Relaxed structures from a DFT study of interstitial H near the interface of amorphous Al2O3 on amorphous In3GaZn2O8

They can include metastable forms and reference structures, such as a clean host or a free molecule. Learned potentials proposed many of the starting structures, and made any amorphous part.

A periodic cell (Al52Ga10HIn30O158Zn20, charge +1), relaxed in r2SCAN:
271
Lattice="11 0 0 0 11 0 0 0 26.1985" pbc="T T T"
O 7.54 9.44 0.249
O 0.427 10.176 0.184
In 8.278 3.497 0.306
In 2.606 3.636 0.621
O 5.572 7.113 0.598
Zn 6.904 0.186 0.842
Zn 3.582 0.346 0.772
O 9.455 5.122 0.853
Ga 5.737 5.221 1.034
O 5.946 3.152 1.12
In 3.519 7.463 1.114
In 9.393 9.149 1.128
O 1.365 7.794 1.173
O 3.853 5.189 1.387
In 0.152 6.137 1.508
Zn 0.01 2.532 1.609
O 9.151 2.285 1.708
O 3.29 9.685 1.728
O 3.304 2.026 1.934
Zn 1.352 9.79 1.966
O 1.069 4.106 2.147
O 9.469 7.47 2.406
O 5.831 0.103 2.454
O 0.839 0.873 2.541
Zn 8.533 5.669 2.572
O 8.845 10.561 2.565
O 6.623 5.598 2.681
In 5.352 2.124 2.803
O 3.973 7.246 3.161
Zn 4.096 5.169 3.393
Ga 10.325 0.139 3.502
Ga 2.334 1.542 3.484
Zn 8.845 2.752 3.544
O 0.602 6.557 3.64
O 0.239 9.484 3.613
In 4.309 9.471 3.571
O 7.162 1.962 3.953
O 9.483 4.529 3.952
Ga 10.187 7.748 4.147
O 4.733 3.543 4.185
O 6.187 8.899 4.154
In 7.264 10.698 4.181
O 3.518 0.364 4.284
In 0.669 4.454 4.289
Zn 2.358 7.137 4.325
In 6.451 6.863 4.527
O 10.035 1.537 4.604
O 2.662 5.289 4.805
O 1.76 2.616 4.859
O 8.556 7.15 5.024
O 2.971 8.74 5.214
Zn 1.199 9.512 5.362
In 6.308 2.882 5.64
O 8.85 10.177 5.574
O 6.873 5 5.651
O 10.861 8.132 5.9
O 6.31 0.478 5.977
In 8.976 5.008 6.039
Zn 4.282 0.508 6.061
In 3.141 3.936 6.223
O 5.163 6.931 6.226
O 0.118 4.876 6.269
In 9.181 1.054 6.481
Zn 1.183 1.62 6.516
O 4.497 2.39 6.595
O 8.135 2.959 6.731
O 1.181 10.684 6.847
In 8.886 8.426 6.871
Zn 0.394 6.589 7.067
In 3.918 8.257 7.129
Zn 5.885 5.505 7.299
O 10.621 2.03 7.504
O 9.38 6.433 7.647
O 4.287 10.305 7.614
O 2.123 2.859 7.73
O 1.806 7.773 7.851
O 7.16 8.741 7.997
In 6.428 10.763 8
O 4.184 4.738 8.055
Ga 0.946 9.484 8.199
O 8.364 0.55 8.37
In 3.996 2.554 8.699
In 7.785 2.781 8.841
O 10.188 9.155 8.771
O 5.95 1.725 8.887
O 6.837 4.836 8.891
In 0.382 3.029 9.113
Zn 8.647 5.606 9.245
O 4.382 8.037 9.242
O 9.442 3.855 9.698
Zn 2.294 7.507 9.805
O 1.813 9.66 9.828
In 6.573 8.185 9.945
In 3.947 10.117 9.87
O 3.255 1.09 10.002
In 4.84 5.21 10.041
In 9.268 0.07 10.166
O 6.069 10.234 10.185
Ga 10.173 8.052 10.327
O 10.851 1.345 10.373
O 1.855 3.74 10.378
O 8.516 7.205 10.403
O 0.544 6.902 10.596
Zn 1.49 0.437 10.666
O 4.642 3.254 10.705
Zn 5.96 1.624 10.904
O 7.954 1.665 10.856
O 3.215 6.309 11.047
O 6.026 6.494 11.155
O 9.865 9.514 11.505
Ga 3.011 2.743 11.559
In 9.231 2.943 11.843
In 1.44 5.308 11.831
O 3.72 9.535 12.003
Zn 7.887 6.37 12.13
O 2.095 1.293 12.319
In 4.487 7.48 12.291
O 10.849 4.001 12.396
O 7.943 4.514 12.577
O 6.248 8.588 12.644
O 5.297 1.241 12.671
O 2.899 4.074 12.841
Zn 5.507 10.357 12.78
O 10 1.396 13.289
Ga 9.914 8.963 13.286
O 8.694 7.563 13.482
Ga 0.82 1.438 13.591
In 2.449 9.471 13.645
O 0.616 8.381 13.728
O 0.907 5.662 14.005
O 3.402 7.533 14.004
Al 10.945 4.226 14.122
Ga 5.872 2.062 14.187
O 5.67 3.907 14.237
Al 7.524 4.213 14.267
Zn 3.841 4.512 14.348
O 7.683 2.41 14.463
In 7.118 8.5 14.561
O 1.302 10.956 14.578
O 0.904 2.883 14.729
O 6.327 10.443 14.66
O 9.396 9.921 14.809
Al 0.74 7.085 14.938
O 9.428 4.503 14.986
In 9.123 1.073 15.204
O 7.267 5.702 15.344
O 3.037 9.383 15.729
O 10.194 7.245 15.849
Al 3.625 7.635 15.85
O 5.221 1.57 15.91
O 4.034 5.762 15.903
Al 8.962 5.955 15.936
O 5.603 7.68 15.937
O 1.905 6.879 16.221
Al 6.12 0.06 16.272
O 2.977 3.519 16.29
Al 9.747 8.952 16.291
Al 1.788 10.524 16.27
Al 5.758 5.849 16.381
Al 1.197 2.643 16.478
O 8.062 8.468 16.615
O 10.362 2.061 16.697
Al 2.365 5.19 16.697
O 7.8 0.395 16.79
O 2.007 1.142 16.9
Al 4.518 2.865 16.939
O 0.255 9.718 16.95
O 0.622 4.3 17.079
O 5.716 4.176 17.221
Al 9.756 3.566 17.431
O 5.475 9.855 17.395
O 8.87 5.148 17.517
Al 6.52 8.283 17.477
O 8.018 2.875 17.855
O 3.839 7.755 17.869
O 6.609 6.409 17.962
Al 7.248 4.454 18.108
O 2.563 10.259 18.236
Al 7.895 1.213 18.349
Al 4.066 9.411 18.345
O 4.18 2.016 18.435
O 2.526 5.308 18.456
Al 2.511 1.137 18.713
Al 0.805 9.62 18.684
O 1.41 2.577 18.869
Al 2.686 6.97 18.947
Al 1.08 4.379 19.08
O 6.453 0.599 19.197
O 10.158 3.497 19.236
O 1.299 7.999 19.171
O 6.808 8.563 19.239
O 10.135 9.097 19.323
O 9.3 0.888 19.39
O 0.002 5.751 19.487
O 0.754 0.206 19.589
Al 10.861 1.858 19.565
Al 7.192 6.835 19.678
Al 5.035 1.541 19.936
O 7.476 4.746 19.875
Al 10.646 7.444 19.937
Al 9.4 5.053 20.006
O 8.894 6.825 20.077
O 4.511 9.374 20.151
Al 6.366 9.999 20.297
Al 9.464 10.367 20.298
O 3.331 0.886 20.406
O 3.389 6.811 20.559
O 5.895 6.412 20.844
O 5.861 2.848 20.927
O 1.794 4.353 20.92
O 7.952 10.205 21.1
O 0.402 1.912 21.313
Al 6.084 4.663 21.272
Al 4.799 7.787 21.283
O 5.531 0.361 21.415
Al 0.929 0.2 21.474
Al 3.763 10.49 21.498
Al 2.925 5.516 21.644
O 2.052 9.837 21.582
O 9.74 4.692 21.735
O 0.169 7.4 21.653
O 10.39 10.422 21.785
O 6.155 8.768 21.98
Al 1.372 3.099 22.088
Al 6.411 1.703 22.233
O 4.345 4.583 22.176
Al 1.701 8.161 22.421
Al 0.143 5.744 22.548
O 8.106 2.123 22.649
O 3.619 8.281 22.596
Al 7.569 9.493 22.663
O 7.131 4.777 22.793
Al 8.671 3.846 22.858
O 1.927 6.307 22.875
O 2.777 2.408 22.964
O 0.664 4.058 23.325
O 3.938 10.897 23.337
O 0.995 0.441 23.495
Al 4.142 3.404 23.482
O 9.01 8.864 23.493
Al 10.468 10.016 23.482
O 7.032 10.962 23.646
O 5.573 2.362 23.668
Al 2.637 0.901 23.904
O 0.756 8.818 23.887
O 10.184 5.942 24.05
O 5.014 6.384 24.073
Al 8.336 1.228 24.221
Al 6.567 5.712 24.217
Al 4.128 7.839 24.209
Al 5.374 10.722 24.366
O 9.223 3.472 24.513
Al 9.318 7.381 24.493
O 9.797 0.325 24.601
O 7.594 7.059 24.822
O 5.355 9.026 24.83
Al 10.864 4.142 24.878
H 1.635 5.685 25.148
O 4.014 3.398 25.262
O 2.79 7.964 25.345
Al 0.485 0.782 25.366
O 2.319 0.887 25.603
O 7.42 1.734 25.648
Al 5.66 2.536 25.584
O 6.607 4.579 25.575
Al 1.023 8.509 25.658
O 5.15 0.718 25.822
O 0.363 2.569 25.831
O 1.198 5.114 25.807
Al 6.554 8.152 25.812
O 10.261 7.886 25.883

A periodic cell (Al52Ga10HIn30O158Zn20, charge +1), relaxed in r2SCAN:
271
Lattice="11 0 0 0 11 0 0 0 26.1985" pbc="T T T"
O 7.547 9.479 0.239
O 0.338 10.074 0.198
In 8.22 3.524 0.399
In 2.552 3.727 0.638
O 5.517 7.159 0.584
Zn 6.959 0.242 0.836
Zn 3.595 0.336 0.775
O 9.261 5.174 0.966
Ga 5.718 5.272 1.044
O 5.959 3.196 1.143
In 3.453 7.449 1.11
O 1.308 7.741 1.147
In 9.395 9.101 1.092
O 3.84 5.213 1.406
In 0.115 6.018 1.421
Zn 0.023 2.418 1.649
O 9.154 2.244 1.709
O 3.266 9.664 1.725
O 3.278 2.032 1.905
Zn 1.332 9.727 1.968
O 1.022 4 2.232
O 5.842 0.111 2.421
O 9.458 7.476 2.399
O 0.849 0.79 2.567
O 8.846 10.522 2.565
O 6.545 5.645 2.724
Zn 8.476 5.716 2.687
In 5.326 2.117 2.794
O 3.93 7.253 3.162
Zn 4.113 5.183 3.42
Ga 10.31 0.082 3.531
Ga 2.334 1.532 3.475
Zn 8.854 2.727 3.543
O 0.58 6.509 3.607
O 0.239 9.435 3.631
In 4.279 9.449 3.569
O 7.15 1.96 3.942
O 9.443 4.505 3.999
Ga 10.196 7.722 4.122
O 4.714 3.528 4.191
O 6.156 8.914 4.184
In 7.257 10.696 4.159
O 3.552 0.369 4.266
In 0.647 4.433 4.31
Zn 2.314 7.119 4.311
O 10.034 1.507 4.607
In 6.426 6.881 4.569
O 2.652 5.281 4.822
O 1.762 2.58 4.876
O 8.546 7.13 5.009
O 2.947 8.72 5.222
Zn 1.178 9.487 5.383
In 6.306 2.877 5.631
O 8.854 10.165 5.564
O 6.854 4.994 5.671
O 10.852 8.09 5.898
Zn 4.305 0.494 6.049
O 6.338 0.48 5.988
In 8.961 4.988 6.06
In 3.13 3.9 6.211
O 0.11 4.846 6.298
O 5.149 6.922 6.256
In 9.159 1.042 6.483
Zn 1.171 1.595 6.522
O 4.502 2.373 6.603
O 8.124 2.949 6.747
In 8.885 8.408 6.851
O 1.17 10.661 6.864
Zn 0.388 6.564 7.075
In 3.888 8.248 7.13
Zn 5.865 5.48 7.314
O 10.608 2.004 7.513
O 4.294 10.293 7.612
O 2.116 2.837 7.741
O 9.364 6.421 7.657
O 1.786 7.757 7.873
O 7.163 8.73 7.983
In 6.43 10.751 8.006
O 4.169 4.715 8.067
Ga 0.93 9.469 8.219
O 8.359 0.547 8.392
In 3.995 2.535 8.697
O 10.174 9.145 8.789
O 5.947 1.707 8.911
In 7.78 2.772 8.855
O 6.826 4.823 8.911
In 0.37 3.02 9.106
O 4.374 8.017 9.241
Zn 8.636 5.596 9.255
O 9.436 3.851 9.727
Zn 2.271 7.498 9.825
O 1.81 9.646 9.843
In 6.559 8.149 9.912
In 3.947 10.102 9.866
O 3.25 1.073 9.996
In 4.808 5.207 10.043
In 9.26 0.073 10.188
O 6.071 10.195 10.199
Ga 10.152 8.046 10.34
O 10.847 1.344 10.391
O 1.805 3.744 10.408
O 8.499 7.193 10.42
O 0.523 6.9 10.632
Zn 1.489 0.434 10.662
O 4.619 3.25 10.712
Zn 5.95 1.641 10.914
O 7.95 1.677 10.887
O 3.194 6.304 11.063
O 6.013 6.478 11.162
O 9.851 9.507 11.524
Ga 2.987 2.754 11.559
In 9.233 2.954 11.872
In 1.41 5.31 11.866
O 3.732 9.519 12
Zn 7.869 6.386 12.156
O 2.101 1.29 12.318
In 4.484 7.463 12.301
O 10.809 4.038 12.487
O 5.307 1.212 12.671
O 7.979 4.544 12.674
O 6.25 8.555 12.681
Zn 5.531 10.33 12.741
O 2.888 4.081 12.844
O 10.015 1.397 13.303
Ga 9.928 8.949 13.3
O 8.707 7.551 13.517
Ga 0.836 1.436 13.599
In 2.464 9.472 13.643
O 0.63 8.377 13.745
O 3.397 7.538 14.012
O 0.929 5.656 14.069
Ga 5.886 1.996 14.2
Al 10.967 4.222 14.216
O 5.632 3.851 14.254
Al 7.428 4.188 14.298
Zn 3.804 4.457 14.384
O 7.691 2.408 14.48
In 7.142 8.532 14.575
O 1.318 10.95 14.578
O 0.951 2.867 14.743
O 6.347 10.473 14.662
O 9.4 9.914 14.819
Al 0.764 7.097 14.972
In 9.154 1.072 15.212
O 9.537 4.433 15.269
O 7.291 5.657 15.388
O 3.075 9.396 15.734
Al 3.644 7.646 15.848
O 5.245 1.562 15.934
O 4.046 5.778 15.9
O 10.218 7.257 15.88
O 5.627 7.686 15.936
Al 8.966 5.993 16.012
Al 6.147 0.059 16.29
O 3.018 3.535 16.276
O 1.931 6.91 16.255
Al 9.767 8.963 16.307
Al 1.823 10.533 16.266
Al 5.759 5.867 16.401
Al 1.244 2.641 16.497
O 8.085 8.442 16.628
O 10.412 2.048 16.708
Al 2.394 5.209 16.7
O 7.835 0.386 16.787
O 2.077 1.149 16.884
Al 4.549 2.877 16.937
O 0.281 9.736 16.943
O 0.682 4.328 17.04
O 5.72 4.2 17.23
Al 9.765 3.632 17.26
O 5.5 9.851 17.404
Al 6.534 8.281 17.491
O 8.882 5.224 17.621
O 8.031 2.913 17.765
O 3.868 7.754 17.889
O 6.602 6.432 17.978
Al 7.25 4.474 18.109
O 2.589 10.277 18.238
Al 7.917 1.261 18.315
Al 4.08 9.416 18.343
O 4.212 2.059 18.441
O 2.549 5.311 18.469
Al 2.552 1.164 18.703
Al 0.828 9.646 18.674
O 1.443 2.601 18.823
Al 1.053 4.392 19.012
Al 2.695 6.978 18.951
O 10.191 3.521 19.112
O 6.471 0.644 19.155
O 1.327 8.031 19.17
O 6.824 8.579 19.252
O 10.151 9.104 19.303
O 9.305 0.908 19.36
O 0.013 5.787 19.405
Al 10.863 1.884 19.483
O 0.763 0.236 19.552
Al 7.204 6.85 19.704
Al 5.079 1.597 19.942
O 7.469 4.774 19.867
Al 9.405 5.059 19.877
Al 10.677 7.452 19.912
O 8.919 6.844 20.099
O 4.513 9.396 20.15
Al 6.366 10.041 20.263
Al 9.451 10.38 20.259
O 3.348 0.954 20.394
O 3.358 6.82 20.596
O 5.886 6.43 20.859
O 5.911 2.868 20.955
O 1.727 4.399 20.952
O 7.944 10.238 21.076
O 0.378 1.938 21.253
Al 6.134 4.671 21.291
Al 4.791 7.809 21.311
Al 0.908 0.24 21.44
O 5.553 0.402 21.372
O 2.076 9.909 21.537
Al 3.797 10.573 21.46
O 9.774 4.622 21.587
Al 2.958 5.467 21.606
O 0.345 7.318 21.611
O 10.4 10.394 21.732
O 6.119 8.813 22.007
Al 1.315 3.103 22.085
O 4.343 4.559 22.185
Al 6.487 1.701 22.282
Al 1.701 8.315 22.38
Al 0.022 5.683 22.47
O 3.549 8.272 22.607
O 8.146 2.279 22.676
Al 7.523 9.589 22.66
O 7.145 4.86 22.817
Al 8.76 4.054 22.939
O 2.718 2.424 22.986
O 1.943 6.178 23
O 0.564 4.043 23.331
O 3.954 10.934 23.287
O 0.967 0.447 23.428
Al 10.415 10.038 23.443
Al 4.124 3.374 23.49
O 8.957 8.916 23.46
O 7.009 0.095 23.575
O 5.563 2.373 23.675
O 9.796 5.927 23.731
O 0.724 8.836 23.844
Al 2.608 0.866 23.874
H 2.135 5.94 23.922
O 4.946 6.439 24.032
Al 6.5 5.767 24.223
Al 4.125 7.929 24.226
Al 8.483 1.487 24.262
Al 9.198 7.394 24.412
Al 5.384 10.822 24.353
O 9.795 0.337 24.583
O 9.287 3.374 24.588
O 7.498 7.127 24.827
O 5.338 9.117 24.833
Al 0.007 3.86 24.98
O 3.972 3.395 25.269
O 2.753 7.972 25.317
Al 0.496 0.627 25.381
O 2.316 0.633 25.553
Al 5.648 2.585 25.595
O 6.545 4.61 25.563
Al 0.971 8.424 25.629
O 7.42 1.785 25.658
O 5.147 0.774 25.83
O 10.224 7.789 25.781
Al 6.512 8.223 25.836
O 0.419 2.353 25.875
O 1.038 4.985 25.895

A periodic cell (Al52Ga10HIn30O158Zn20, charge +1), relaxed in r2SCAN:
271
Lattice="11 0 0 0 11 0 0 0 26.1985" pbc="T T T"
O 0.319 10.058 0.224
O 7.556 9.495 0.278
In 8.237 3.515 0.419
O 5.499 7.137 0.529
In 2.536 3.737 0.687
Zn 3.591 0.334 0.785
Zn 6.997 0.27 0.867
O 9.203 5.19 1.011
Ga 5.717 5.263 1.073
In 3.447 7.451 1.129
O 1.308 7.722 1.148
In 9.413 9.104 1.11
O 5.969 3.202 1.162
O 3.841 5.219 1.431
In 0.08 6.016 1.434
O 9.16 2.22 1.718
Zn 0.032 2.389 1.654
O 3.27 9.664 1.747
O 3.281 2.025 1.921
Zn 1.336 9.722 1.977
O 1.012 3.966 2.276
O 5.856 0.118 2.433
O 9.456 7.479 2.417
O 0.857 0.774 2.588
O 8.851 10.522 2.586
O 6.522 5.674 2.745
Zn 8.457 5.723 2.739
In 5.325 2.116 2.812
O 3.934 7.261 3.176
Zn 4.129 5.197 3.446
Ga 2.336 1.531 3.492
Ga 10.315 0.072 3.556
Zn 8.866 2.724 3.551
O 0.578 6.501 3.617
O 0.244 9.425 3.644
In 4.278 9.452 3.591
O 7.157 1.968 3.952
O 9.439 4.503 4.023
Ga 10.201 7.72 4.137
O 4.721 3.533 4.204
O 6.157 8.922 4.202
In 7.263 10.702 4.172
O 3.567 0.377 4.28
In 0.649 4.428 4.332
Zn 2.311 7.118 4.32
O 10.044 1.509 4.62
In 6.428 6.895 4.602
O 2.656 5.285 4.837
O 1.772 2.577 4.897
O 8.55 7.131 5.023
O 2.948 8.718 5.235
Zn 1.18 9.484 5.397
In 6.314 2.883 5.643
O 8.868 10.166 5.572
O 6.858 5 5.689
O 10.858 8.085 5.912
O 6.35 0.486 6
Zn 4.316 0.502 6.064
In 8.966 4.985 6.083
In 3.136 3.902 6.225
O 0.117 4.843 6.318
O 5.147 6.923 6.277
In 9.167 1.045 6.495
Zn 1.182 1.591 6.539
O 4.513 2.379 6.615
O 8.132 2.952 6.759
In 8.895 8.412 6.869
O 1.176 10.659 6.876
Zn 0.395 6.562 7.093
In 3.889 8.252 7.146
Zn 5.868 5.48 7.331
O 10.617 2.005 7.524
O 4.3 10.297 7.62
O 9.371 6.422 7.67
O 2.125 2.837 7.753
O 1.793 7.757 7.885
O 7.169 8.729 7.994
In 6.438 10.751 8.016
O 4.173 4.718 8.081
Ga 0.937 9.469 8.232
O 8.368 0.545 8.399
In 4.003 2.538 8.709
O 10.18 9.143 8.796
O 5.955 1.709 8.917
In 7.787 2.772 8.867
O 6.833 4.821 8.924
In 0.379 3.024 9.116
Zn 8.641 5.596 9.269
O 4.38 8.024 9.256
O 9.445 3.852 9.733
Zn 2.281 7.499 9.837
In 6.569 8.158 9.931
O 1.815 9.648 9.855
In 3.954 10.107 9.874
O 3.255 1.075 10.003
In 4.817 5.205 10.058
In 9.266 0.074 10.198
O 6.079 10.205 10.203
Ga 10.161 8.045 10.349
O 10.852 1.347 10.398
O 1.819 3.744 10.413
O 8.507 7.195 10.428
O 0.531 6.899 10.639
Zn 1.494 0.437 10.669
O 4.63 3.248 10.722
Zn 5.958 1.636 10.922
O 7.956 1.677 10.892
O 3.204 6.305 11.071
O 6.023 6.479 11.17
O 9.856 9.508 11.528
Ga 2.998 2.751 11.568
In 9.244 2.952 11.876
In 1.423 5.309 11.873
O 3.74 9.524 12.003
Zn 7.878 6.378 12.161
O 2.108 1.29 12.324
In 4.495 7.469 12.304
O 10.825 4.033 12.485
O 5.304 1.224 12.68
O 7.988 4.537 12.669
O 6.261 8.568 12.672
Zn 5.528 10.341 12.758
O 2.897 4.078 12.851
O 10.018 1.395 13.302
Ga 9.929 8.95 13.304
O 8.711 7.549 13.519
Ga 0.838 1.437 13.601
In 2.461 9.468 13.633
O 0.63 8.369 13.735
O 3.399 7.536 14.006
O 0.936 5.65 14.079
Ga 5.889 2.019 14.2
Al 10.972 4.216 14.215
O 5.658 3.871 14.258
Al 7.472 4.19 14.31
Zn 3.826 4.465 14.379
O 7.697 2.402 14.481
In 7.148 8.534 14.571
O 1.307 10.938 14.565
O 6.344 10.471 14.662
O 0.948 2.861 14.751
O 9.395 9.912 14.821
Al 0.761 7.099 14.97
In 9.157 1.071 15.215
O 9.511 4.438 15.222
O 7.293 5.667 15.393
O 3.081 9.4 15.72
Al 3.643 7.649 15.843
O 5.246 1.575 15.935
O 4.046 5.78 15.893
O 10.218 7.261 15.88
O 5.627 7.688 15.932
Al 8.971 5.993 16.002
O 1.93 6.919 16.25
Al 1.824 10.53 16.249
Al 6.145 0.071 16.283
O 3.015 3.537 16.275
Al 9.763 8.965 16.316
Al 5.757 5.865 16.395
Al 1.246 2.636 16.511
O 8.08 8.448 16.628
O 10.412 2.042 16.706
Al 2.379 5.208 16.678
O 7.83 0.387 16.79
O 2.096 1.141 16.86
Al 4.542 2.883 16.944
O 0.289 9.733 16.926
O 0.664 4.331 17.024
O 5.724 4.201 17.232
Al 9.784 3.628 17.273
O 5.496 9.867 17.399
Al 6.524 8.293 17.476
O 8.9 5.22 17.606
O 8.045 2.916 17.749
O 3.866 7.764 17.87
O 6.604 6.429 17.977
Al 7.268 4.475 18.089
O 2.583 10.274 18.23
Al 7.913 1.271 18.312
Al 4.075 9.422 18.33
O 2.546 5.312 18.438
O 4.198 2.07 18.451
Al 2.548 1.152 18.688
Al 0.822 9.64 18.658
O 1.426 2.58 18.769
Al 2.688 6.977 18.924
Al 1.087 4.382 19.036
O 10.204 3.524 19.122
O 6.46 0.686 19.167
O 1.319 8.032 19.175
O 6.797 8.593 19.241
O 10.123 9.118 19.247
O 9.302 0.919 19.354
O 0.757 0.221 19.547
Al 10.865 1.877 19.486
O 0.056 5.789 19.453
Al 7.197 6.881 19.673
O 7.505 4.721 19.858
Al 9.438 5.059 19.88
Al 10.639 7.473 19.893
Al 5.048 1.617 19.963
O 8.901 6.828 20.013
O 4.51 9.409 20.139
Al 9.451 10.383 20.241
Al 6.356 10.07 20.258
O 3.325 0.936 20.394
O 3.412 6.789 20.532
O 1.825 4.293 20.879
O 5.923 6.413 20.87
O 5.815 2.931 21.017
O 7.938 10.248 21.056
O 0.394 1.92 21.25
Al 6.275 4.677 21.243
Al 4.793 7.813 21.256
Al 0.913 0.21 21.428
O 5.54 0.434 21.378
Al 3.774 10.55 21.461
O 9.807 4.663 21.591
Al 2.839 5.528 21.616
O 0.08 7.489 21.618
O 2.068 9.863 21.567
O 10.379 10.416 21.722
O 6.123 8.815 21.981
Al 1.318 3.104 22.08
Al 6.464 1.727 22.318
Al 1.639 8.184 22.386
O 4.201 4.716 22.453
Al 0.03 5.8 22.493
O 3.586 8.221 22.585
Al 7.521 9.608 22.643
O 8.125 2.33 22.694
O 7.174 4.885 22.826
O 1.795 6.333 22.779
O 2.694 2.364 23.001
Al 8.832 4.115 22.973
O 0.581 4.058 23.326
O 3.958 10.89 23.298
O 0.943 0.405 23.44
H 4.539 5.804 23.399
Al 10.423 10.04 23.429
O 8.939 8.938 23.471
O 7 0.117 23.559
Al 4.043 3.34 23.558
O 5.523 2.381 23.705
O 9.724 5.911 23.733
Al 2.588 0.798 23.872
O 0.7 8.815 23.868
O 5.005 6.457 24.028
Al 4.099 8.014 24.225
Al 8.504 1.521 24.264
Al 6.627 5.761 24.269
Al 9.213 7.422 24.409
Al 5.395 10.833 24.36
O 9.785 0.338 24.589
O 9.318 3.367 24.608
O 5.377 9.11 24.82
O 7.508 7.161 24.852
Al 0.057 3.829 24.977
O 3.957 3.382 25.33
O 2.783 8.043 25.349
Al 0.488 0.598 25.388
O 2.313 0.571 25.554
Al 5.641 2.574 25.619
O 6.549 4.613 25.577
Al 0.971 8.405 25.631
O 7.42 1.798 25.659
O 5.154 0.763 25.847
O 10.22 7.767 25.801
O 0.441 2.32 25.882
Al 6.527 8.25 25.877
O 0.99 4.949 25.971
